Relaxed structures: P41212 SiO2(101) on C2/m As2Te3(100)

2 cells of SiO2(101) on 2 of As2Te3(100), with [10-1] along [010]; the film is strained by +1.2% and −4.9% in the plane and −1.2% along its normal. The learned potential PET-MAD placed the film on the substrate, for up to three pairs of terminations. DFT then relaxed up to 6 Å on each side of the interface, with the rest of the substrate held and the rest of the film rigid, and the same atoms of each slab alone.

The interface (32 As, 80 O, 40 Si and 48 Te atoms), relaxed in r2SCAN+rVV10:
200
Lattice="8.0433 0 0 0 10.0225 0 0 0 64" pbc="T T F"
Te 2.009 5.13 7.718
Te 6.031 5.13 7.718
As -0.001 6.503 8.918
As 4.021 6.503 8.918
Te 4.013 1.828 9.132
Te 8.034 1.828 9.132
As 2.002 3.485 10.258
As 6.023 3.485 10.258
Te 2.004 8.779 10.565
Te 6.026 8.779 10.565
Te 4.019 5.363 11.282
Te 8.041 5.363 11.282
As 4.012 0.605 11.593
As 8.034 0.605 11.593
Te 2.004 2.265 12.713
Te 6.026 2.265 12.713
As 2.011 7.554 12.888
As 6.032 7.554 12.888
Te 0 8.959 14.095
Te 4.022 8.959 14.095
Te 0 4.615 15.087
Te 4.022 4.615 15.087
As 2.011 6.02 16.294
As 6.032 6.02 16.294
Te 2.011 1.298 16.47
Te 6.032 1.298 16.47
As 0 2.949 17.579
As 4.022 2.949 17.579
Te 0 8.182 17.849
Te 4.022 8.182 17.849
Te 2.011 4.8 18.636
Te 6.032 4.8 18.636
As 2.011 0.011 18.906
As 6.032 0.011 18.906
Te 0 1.662 20.015
Te 4.022 1.662 20.015
As 0 6.962 20.191
As 4.022 6.962 20.191
Te 2.011 8.367 21.398
Te 6.032 8.367 21.398
Te 2.011 4.023 22.39
Te 6.032 4.023 22.39
As 0 5.428 23.597
As 4.022 5.428 23.597
Te 0 0.706 23.773
Te 4.022 0.706 23.773
As 2.011 2.357 24.881
As 6.032 2.357 24.881
Te 2.011 7.59 25.151
Te 6.032 7.59 25.151
Te 0 4.208 25.939
Te 4.022 4.208 25.939
As 0 9.442 26.209
As 4.022 9.442 26.209
Te 2.011 1.07 27.318
Te 6.032 1.07 27.318
As 2.011 6.37 27.494
As 6.032 6.37 27.494
Te 0 7.775 28.701
Te 4.022 7.775 28.701
Te 0 3.431 29.692
Te 4.022 3.431 29.692
As 1.995 4.763 30.849
Te 6.082 0.068 30.898
As 6.35 5.083 31.17
Te 2.109 9.974 31.615
As 4.16 1.724 31.744
As 8.023 1.771 32.311
Te 0.077 7.015 32.401
Te 3.934 6.803 32.494
Te 2.044 3.545 33.182
Te 6.142 3.58 33.367
As 6.087 8.427 33.371
As 2.016 9.472 34.317
Te 7.716 0.554 34.686
As 4.053 5.447 34.77
As 7.99 5.113 34.919
Te 3.443 1.327 35.684
Te 6.065 6.87 35.723
Te 2.212 6.837 36.151
O 8.005 4.025 36.409
O 0.143 8.956 36.565
O 5.78 3.966 37.784
O 5.824 8.905 37.839
Si 7.37 4.262 37.878
Si 7.427 9.237 37.917
Si 3.124 1.02 38.205
O 7.406 0.778 38.381
O 7.585 5.793 38.372
Si 3.007 6.117 38.455
O 3.365 4.544 38.555
O 3.408 9.508 38.623
O 4.272 2.044 38.736
Si 4.653 3.608 38.877
O 4.292 7.018 38.853
Si 4.704 8.589 38.931
O 1.796 1.437 38.999
O 8.02 3.283 38.984
O 8.019 8.31 39.137
Si 0.243 1.727 39.32
O 1.828 6.453 39.496
Si 0.235 6.763 39.461
O 5.237 3.917 40.357
O 5.286 8.927 40.398
O 7.894 1.444 40.866
O 7.71 6.419 40.928
O 3.093 3.772 41.781
O 3.094 8.786 41.783
Si 4.659 4.132 41.853
Si 4.66 9.142 41.863
O 4.825 0.657 42.321
O 4.825 5.668 42.321
Si 0.268 1.042 42.374
O 0.693 4.5 42.442
Si 0.268 6.053 42.374
O 0.693 9.512 42.442
O 1.5 1.993 42.797
O 1.5 7.004 42.797
O 5.394 3.162 42.917
Si 1.922 3.546 42.863
O 5.394 8.173 42.917
Si 1.922 8.558 42.863
O 7.134 1.275 43.442
Si 5.568 1.626 43.376
O 7.134 6.286 43.442
Si 5.568 6.638 43.376
O 2.485 3.918 44.335
O 2.485 8.93 44.335
O 4.99 1.413 44.867
O 4.99 6.425 44.867
O 0.335 3.773 45.753
Si 1.899 4.132 45.824
O 0.335 8.784 45.753
Si 1.899 9.143 45.824
O 2.066 0.657 46.286
Si 5.552 1.042 46.339
O 2.066 5.668 46.286
Si 5.552 6.053 46.339
O 5.977 4.5 46.407
O 5.977 9.512 46.407
O 6.784 1.993 46.762
Si 7.206 3.546 46.828
O 6.784 7.004 46.762
Si 7.206 8.558 46.828
O 2.635 3.162 46.882
O 2.635 8.173 46.882
Si 2.809 1.626 47.341
Si 2.809 6.638 47.341
O 4.375 1.275 47.407
O 4.375 6.286 47.407
O 7.769 3.918 48.3
O 7.769 8.93 48.3
O 2.231 1.413 48.833
O 2.231 6.425 48.833
O 5.619 3.773 49.718
O 5.619 8.784 49.718
Si 7.183 4.132 49.789
Si 7.183 9.143 49.789
O 7.35 0.657 50.251
Si 2.793 1.042 50.304
O 7.35 5.668 50.251
Si 2.793 6.053 50.304
O 3.218 4.5 50.372
O 3.218 9.512 50.372
O 4.025 1.993 50.727
O 4.025 7.004 50.727
O 7.919 3.162 50.847
Si 4.447 3.546 50.793
O 7.919 8.173 50.847
Si 4.447 8.558 50.793
Si 0.043 1.62 51.321
Si 0.043 6.632 51.321
O 1.618 1.276 51.393
O 1.618 6.287 51.393
O 5.005 4.005 52.215
O 5.005 9.016 52.215
O 7.545 1.406 52.841
O 7.545 6.417 52.841
Si 4.614 4.494 53.696
Si 4.614 9.505 53.696
O 2.976 4.152 53.835
O 2.976 9.164 53.835
O 4.812 1.051 53.851
O 4.812 6.063 53.851
Si 7.923 1.283 54.409
Si 7.923 6.294 54.409
Si 1.645 3.746 54.502
Si 1.645 8.757 54.502
O 1.197 2.258 54.64
O 1.197 7.269 54.64
O 5.412 3.554 54.693
O 0.515 4.803 54.724
O 5.412 8.565 54.693
O 0.515 9.815 54.724
Si 5.142 1.994 55.212
Si 5.142 7.005 55.212
O 6.757 1.548 55.439
O 6.757 6.559 55.439
O 4.023 1.877 56.264
O 4.023 6.889 56.264

The strained slab of P41212 SiO2(101) alone (80 O and 40 Si atoms), relaxed in r2SCAN+rVV10:
120
Lattice="8.0433 0 0 0 10.0225 0 0 0 33.6" pbc="T T F"
O 0.476 4.083 7.22
O 1.321 0.286 7.898
O 5.903 3.98 8.137
O 6.278 9.312 8.096
Si 7.505 4.473 8.301
O 3.666 2.393 8.432
Si 7.829 9.889 8.52
Si 2.578 1.139 8.691
O 7.439 6.133 8.669
O 4.374 7.51 8.685
O 3.56 4.946 8.79
O 7.334 1.345 8.924
O 3.674 9.971 8.876
Si 4.582 3.644 8.968
Si 3.261 6.447 8.97
Si 4.976 9.039 9.041
O 1.864 6.812 9.532
O 0.14 8.644 9.522
Si 0.215 7.03 9.699
O 7.918 3.806 9.807
O 1.727 1.763 9.932
Si 0.157 2.249 9.959
O 5.013 3.735 10.561
O 5.321 8.984 10.633
O 7.832 6.581 11.188
O 7.623 1.628 11.328
O 3.083 8.784 12.046
O 3.042 3.842 12.07
Si 4.621 4.117 12.097
Si 4.655 9.165 12.113
O 4.798 0.674 12.598
O 4.798 5.686 12.598
Si 0.241 1.059 12.652
O 0.666 4.518 12.72
Si 0.241 6.071 12.652
O 0.666 9.529 12.72
O 1.473 2.01 13.075
Si 1.895 3.563 13.141
O 1.473 7.021 13.075
Si 1.895 8.575 13.141
O 5.367 3.179 13.195
O 5.367 8.19 13.195
O 7.107 1.292 13.72
Si 5.541 1.643 13.653
O 7.107 6.303 13.72
Si 5.541 6.655 13.653
O 2.458 3.936 14.613
O 2.458 8.947 14.613
O 4.963 1.43 15.145
O 4.963 6.442 15.145
O 0.308 3.79 16.031
O 0.308 8.801 16.031
Si 1.872 4.149 16.102
Si 1.872 9.16 16.102
O 2.039 0.674 16.564
Si 5.525 1.059 16.617
O 2.039 5.686 16.564
Si 5.525 6.071 16.617
O 5.95 4.518 16.685
O 5.95 9.529 16.685
O 6.757 2.01 17.04
O 6.757 7.021 17.04
Si 7.179 3.563 17.106
Si 7.179 8.575 17.106
O 2.608 3.179 17.16
O 2.608 8.19 17.16
Si 2.782 1.643 17.618
Si 2.782 6.655 17.618
O 4.348 1.292 17.684
O 4.348 6.303 17.684
O 7.742 3.936 18.578
O 7.742 8.947 18.578
O 2.204 1.43 19.11
O 2.204 6.442 19.11
O 5.592 3.79 19.996
O 5.592 8.801 19.996
Si 7.157 4.149 20.067
Si 7.157 9.16 20.067
O 7.323 0.674 20.529
O 7.323 5.686 20.529
Si 2.766 1.059 20.582
O 3.191 4.518 20.65
Si 2.766 6.071 20.582
O 3.191 9.529 20.65
O 3.998 2.01 21.005
O 3.998 7.021 21.005
O 7.892 3.179 21.125
Si 4.42 3.563 21.071
O 7.892 8.19 21.125
Si 4.42 8.575 21.071
Si 0.016 1.637 21.598
Si 0.016 6.649 21.598
O 1.591 1.293 21.671
O 1.591 6.304 21.671
O 4.978 4.022 22.492
O 4.978 9.033 22.492
O 7.518 1.423 23.119
O 7.518 6.434 23.119
Si 4.587 4.511 23.974
Si 4.587 9.522 23.974
O 4.785 1.069 24.129
O 2.949 4.17 24.113
O 4.785 6.08 24.129
O 2.949 9.181 24.113
Si 7.896 1.3 24.687
Si 7.896 6.311 24.687
Si 1.618 3.763 24.78
Si 1.618 8.774 24.78
O 1.17 2.275 24.918
O 1.17 7.286 24.918
O 5.385 3.571 24.971
O 0.488 4.821 25.002
O 5.385 8.582 24.971
O 0.488 9.832 25.002
Si 5.115 2.011 25.489
Si 5.115 7.022 25.489
O 6.73 1.565 25.716
O 6.73 6.577 25.716
O 3.996 1.895 26.542
O 3.996 6.906 26.542
